Relaxed structures: Fd-3m MgAl2O4(100) on P-4m2 AlGaAs2(001) [zincblende (100)]

1 cell of MgAl2O4(100) on 2 of AlGaAs2(001), with [01-1] along [110]; the film is strained by −0.9% and −0.9% in the plane and +1.0% along its normal. The learned potential PET-MAD placed the film on the substrate, for up to three pairs of terminations. DFT then relaxed up to 6 Å on each side of the interface, with the rest of the substrate held and the rest of the film rigid, and the same atoms of each slab alone.

The interface (26 Al, 16 As, 8 Ga, 9 Mg and 36 O atoms), relaxed in r2SCAN+rVV10:
95
Lattice="3.9959 3.9959 0 -3.9959 3.9959 0 0 0 53.76" pbc="T T F"
Ga 0 0 6.708
As -0.003 2.283 6.756
As 0 5.709 6.759
Al -1.999 5.991 8.251
Al 1.997 5.99 8.253
As -2.003 3.994 9.689
As 2.004 3.992 9.688
Ga 0 0 11.102
Ga 0 3.996 11.102
As 0 1.998 12.523
As 0 5.994 12.523
Al -1.998 1.998 13.938
Al 1.998 1.998 13.938
As -1.998 3.996 15.353
As 1.998 3.996 15.353
Ga 0 0 16.774
Ga 0 3.996 16.774
As 0 1.998 18.195
As 0 5.994 18.195
Al -1.998 1.998 19.61
Al 1.998 1.998 19.61
As -1.998 3.996 21.025
As 1.998 3.996 21.025
Ga 0.002 3.997 22.42
Ga -0.003 7.988 22.452
As -0.014 2.022 23.845
As -0.003 5.968 23.855
Al 1.984 2.036 25.249
Al -2.003 2.029 25.265
As -2.208 4.003 26.717
As 2.297 4.047 26.664
Ga 0.052 4.043 27.47
O -0.194 5.739 28.305
Al 2.103 2.176 28.367
O 0.32 2.385 28.461
Mg 0.939 7.046 29.19
O 2.116 2.453 30.194
Al 0.124 2.354 30.3
O 0.044 0.383 30.424
O -1.767 2.191 30.447
O 0.363 4.151 30.454
Al 2.13 4.298 30.57
Mg -0.801 5.313 31.361
O 0.083 2.181 32.262
Al 0.216 0.319 32.404
Al -1.801 2.335 32.419
O 2.325 4.418 32.372
O -1.901 4.223 32.524
O 0.298 6.42 32.531
Mg 1.159 3.299 33.424
O -1.899 2.433 34.33
O -3.7 4.225 34.329
Al -1.801 4.328 34.451
Al 0.197 6.326 34.45
O 0.099 4.432 34.571
O -1.701 6.223 34.571
Mg -0.802 1.33 35.467
O -1.698 4.427 36.366
O 0.094 6.227 36.366
Al 2.194 2.329 36.486
Al 0.197 4.328 36.486
O 0.299 2.429 36.606
O 2.092 4.228 36.606
Mg -2.8 3.328 37.505
O 2.096 2.433 38.401
O 0.296 4.225 38.4
Al 0.198 2.33 38.522
Al 2.195 4.328 38.522
O 0.099 0.436 38.642
O -1.701 2.227 38.642
Mg -0.802 5.326 39.538
O 0.094 2.231 40.437
O 2.298 4.427 40.437
Al 0.197 0.332 40.557
Al -1.802 2.329 40.557
O -1.904 4.228 40.678
O 0.299 6.425 40.677
Mg 1.151 3.369 41.567
O -1.899 2.427 42.486
O -3.706 4.225 42.464
Al -1.806 4.34 42.58
O -1.658 6.289 42.638
Al 0.227 6.325 42.593
O 0.08 4.464 42.752
Mg -0.902 1.219 43.632
Al 2.175 2.418 44.446
O -1.792 4.519 44.423
O 0.325 2.326 44.693
O 0.046 6.263 44.703
O 1.928 4.183 44.822
Al 0.067 4.327 44.78
Mg -2.713 3.557 45.886
Al -0.079 2.117 46.434
O -0.729 3.68 46.516
O 0.329 0.66 47.076

The strained slab of Fd-3m MgAl2O4(100) alone (18 Al, 9 Mg and 36 O atoms), relaxed in r2SCAN+rVV10:
63
Lattice="3.9959 3.9959 0 -3.9959 3.9959 0 0 0 33.6" pbc="T T F"
O -0.154 6.467 7.223
O 0.82 1.424 7.79
Al -1.616 6.072 7.847
Mg -3.041 3.42 8.398
Al 0.187 2.199 9.516
O 0.338 4.059 9.476
O -1.751 2.181 9.612
O 2.19 2.455 9.601
O -0.001 0.34 9.876
Al 2.1 4.306 9.856
Mg -0.697 5.228 10.657
O 0.056 2.21 11.549
Al 0.179 0.325 11.719
Al -1.807 2.359 11.701
O 2.228 4.465 11.663
O -1.904 4.231 11.814
O 0.291 6.418 11.837
Mg 1.149 3.283 12.733
O -1.904 2.434 13.628
O -3.704 4.225 13.627
Al -1.806 4.329 13.749
Al 0.193 6.326 13.748
O 0.094 4.432 13.869
O -1.706 6.224 13.869
Mg -0.807 1.331 14.765
O -1.702 4.428 15.664
O 0.089 6.227 15.664
Al 2.189 2.33 15.784
Al 0.192 4.328 15.784
O 0.294 2.43 15.904
O 2.087 4.229 15.904
Mg -2.805 3.329 16.803
O 2.092 2.434 17.699
O 0.291 4.225 17.698
Al 0.193 2.33 17.819
Al 2.19 4.329 17.82
O 0.094 0.436 17.94
O -1.706 2.228 17.94
Mg -0.807 5.327 18.836
O 0.089 2.232 19.735
O 2.293 4.428 19.735
Al 0.192 0.332 19.855
Al -1.807 2.33 19.855
O -1.908 4.229 19.975
O 0.294 6.426 19.975
Mg 1.146 3.37 20.865
O -1.903 2.427 21.784
O -3.71 4.225 21.762
Al -1.811 4.34 21.878
O -1.663 6.29 21.936
Al 0.222 6.326 21.89
O 0.076 4.465 22.05
Mg -0.906 1.22 22.93
Al 2.17 2.419 23.743
O -1.797 4.52 23.721
O 0.32 2.327 23.991
O 0.041 6.263 24.001
O 1.923 4.184 24.12
Al 0.062 4.327 24.078
Mg -2.718 3.558 25.183
Al -0.083 2.118 25.732
O -0.734 3.681 25.814
O 0.324 0.661 26.374
